Relaxed structures: Im-3m Ra(110) on Fm-3m TaN(100)

3 cells of Ra(110) on 6 of TaN(100), with [1-1-1] along [001]; the film is strained by +3.4% and −2.5% in the plane and −0.1% along its normal. The learned potential PET-MAD placed the film on the substrate, for up to three pairs of terminations. DFT then relaxed up to 6 Å on each side of the interface, with the rest of the substrate held and the rest of the film rigid, and the same atoms of each slab alone.

The interface (N36Ra12Ta36), relaxed in r2SCAN+rVV10:
84
Lattice="3.1032 3.1032 0 -9.3095 9.3095 0 0 0 40.32" pbc="T T F"
N -0.277 3.003 7.46
N 2.826 3.003 7.46
N -3.381 6.106 7.46
N -0.277 6.106 7.46
N -6.484 9.209 7.46
N -3.381 9.209 7.46
Ta 1.273 1.448 7.821
Ta -1.831 4.551 7.821
Ta 1.272 4.551 7.821
Ta -4.934 7.654 7.821
Ta -1.831 7.654 7.821
Ta -4.934 10.757 7.821
Ta -0.238 3.025 9.746
Ta 2.865 3.025 9.746
Ta -3.341 6.128 9.746
Ta -0.238 6.128 9.746
Ta -6.444 9.231 9.746
Ta -3.341 9.231 9.746
N 1.314 1.476 9.997
N -1.789 4.58 9.997
N 1.314 4.58 9.997
N -4.892 7.683 9.997
N -1.789 7.683 9.997
N -4.892 10.786 9.997
N -0.301 3.011 12.001
N 2.802 3.011 12.001
N -3.404 6.114 12.001
N -0.301 6.114 12.001
N -6.507 9.217 12.001
N -3.404 9.217 12.001
Ta 1.259 1.462 12.212
Ta -1.844 4.565 12.212
Ta 1.259 4.565 12.212
Ta -4.947 7.668 12.212
Ta -1.844 7.668 12.212
Ta -4.947 10.771 12.212
Ta -0.303 2.992 14.213
Ta 2.981 3.14 14.194
Ta -3.406 6.096 14.205
Ta -0.126 6.24 14.191
Ta -6.508 9.201 14.212
Ta -3.231 9.34 14.189
N 1.412 1.603 14.421
N 1.263 4.526 14.426
N -1.696 4.705 14.425
N -1.835 7.635 14.438
N -4.799 7.803 14.428
N -4.941 10.736 14.43
N -0.339 2.946 16.443
N 2.954 3.124 16.473
N -3.411 6.082 16.46
N -0.16 6.216 16.465
N -6.545 9.167 16.458
N -3.276 9.315 16.47
Ta 1.381 1.571 16.609
Ta 1.237 4.512 16.641
Ta -1.724 4.659 16.617
Ta -4.842 7.767 16.62
Ta -4.969 10.725 16.649
Ta -1.857 7.623 16.652
Ta 2.844 3.049 18.611
Ta -0.14 3.141 18.584
Ta -3.384 6.121 18.584
Ta -0.262 6.135 18.605
Ta -3.352 9.223 18.605
Ta -6.367 9.312 18.591
N 1.315 1.494 18.891
N -1.807 4.58 18.908
N 1.379 4.676 18.926
N -4.916 7.679 18.923
N -4.841 10.857 18.936
N -1.819 7.668 18.982
Ra -1.288 2.12 21.737
Ra -2.225 7.266 21.801
Ra -7.685 7.983 21.767
Ra 1.942 2.251 25.448
Ra -5.091 7.56 25.48
Ra -3.036 3.464 25.574
Ra -0.517 2.831 29.148
Ra -2.586 6.969 29.148
Ra -7.758 8.003 29.148
Ra -0.098 5.938 32.873
Ra -5.27 6.972 32.873
Ra -7.339 11.11 32.873

The strained slab of Im-3m Ra(110) alone (Ra12), relaxed in r2SCAN+rVV10:
12
Lattice="3.1032 3.1032 0 -9.3095 9.3095 0 0 0 25.6" pbc="T T F"
Ra -0.583 2.745 7.369
Ra -2.651 6.883 7.369
Ra -7.823 7.917 7.369
Ra 2.024 2.268 10.983
Ra -3.148 3.302 10.983
Ra -5.217 7.44 10.983
Ra -0.525 2.949 14.662
Ra -2.594 7.086 14.662
Ra -7.766 8.12 14.662
Ra -0.106 6.055 18.387
Ra -5.278 7.09 18.387
Ra -7.347 11.227 18.387
